Relaxed surfaces of Ge2Te2Se (Cmc21)

Miller indices refer to the conventional cell with roughly a = 4.0 Å, b = 23.5 Å, c = 5.8 Å. A slab's termination, or an adsorbate's site, needn't be the most stable one. Unless it was free, the lattice is the bulk crystal's, which may come from another functional.

A (150) slab with H added as an adsorbate (12 Ge, 1 H, 6 Se and 12 Te atoms), relaxed in RPBE with the first 16 atoms held:
31
Lattice="5.9397 0 0 0 15.596 0 0 0 20.9718" pbc="T T F"
Te 0.832 6.031 5.467
Se 2.453 2.616 5.623
Te 2.299 13.424 5.778
Te 5.416 0.303 6.013
Ge 0.13 3.381 6.142
Te 3.324 6.89 6.405
Ge 3.12 9.702 6.427
Ge 5.562 13.131 6.363
Ge 2.835 0.382 6.491
Se 5.575 9.92 6.57
Se 2.58 0.408 8.952
Te 0.097 3.529 8.953
Ge 0.047 0.579 9.095
Ge 5.628 9.96 9.115
Te 5.492 13.195 9.212
Te 2.522 10.133 9.26
Ge 2.598 13.261 9.272
Te 3.202 4.09 9.521
Ge 2.997 7.033 9.481
Se 5.563 7.301 9.554
Se 2.568 13.295 11.859
Ge 0.095 13.365 11.979
Te 0.213 0.675 12.126
Ge 5.672 7.542 12.062
Ge 2.703 10.344 12.074
Ge 3.146 4.096 12.309
Te 2.542 7.496 12.502
Se 5.624 4.703 12.554
Te 5.479 10.427 12.558
Te 3.527 1.387 12.887
H 5.475 4.888 14.023

A (150) slab with H added as an adsorbate (12 Ge, 1 H, 6 Se and 12 Te atoms), relaxed in RPBE with the first 16 atoms held:
31
Lattice="5.9397 0 0 0 15.596 0 0 0 20.9718" pbc="T T F"
Te 0.832 6.031 5.467
Se 2.453 2.616 5.623
Te 2.299 13.424 5.778
Te 5.416 0.303 6.013
Ge 0.13 3.381 6.142
Te 3.324 6.89 6.405
Ge 3.12 9.702 6.427
Ge 5.562 13.131 6.363
Ge 2.835 0.382 6.491
Se 5.575 9.92 6.57
Se 2.58 0.408 8.952
Te 0.097 3.529 8.953
Ge 0.047 0.579 9.095
Ge 5.628 9.96 9.115
Te 5.492 13.195 9.212
Te 2.522 10.133 9.26
Ge 2.609 13.291 9.085
Ge 2.849 7.139 9.248
Te 2.796 4.123 9.566
Se 5.384 7.285 9.61
Se 2.614 13.236 11.826
Ge 2.684 10.642 12.027
Ge 0.094 13.48 12.005
Te 0.217 0.723 12.119
Ge 2.153 4.636 12.119
Ge 5.294 7.574 12.129
H 0.677 4.153 12.204
Te 5.398 10.303 12.503
Te 2.163 7.207 12.672
Te 3.409 0.998 12.981
Se 3.471 3.455 13.766

A (010) slab (4 Ge, 2 Se and 4 Te atoms), relaxed in r2SCAN+rVV10 with the first 2 atoms held:
10
Lattice="3.9202 0 0 0 5.7879 0 0 0 23.6245" pbc="T T F"
Te 0 0.06 11.408
Te 0 2.954 12.216
Te 0 5.507 7.187
Ge 0 2.763 7.454
Se 1.96 2.678 9.122
Ge 1.96 0.104 9.218
Ge 1.96 2.997 14.407
Se 1.96 5.572 14.502
Ge 0 5.657 16.171
Te 0 2.614 16.438
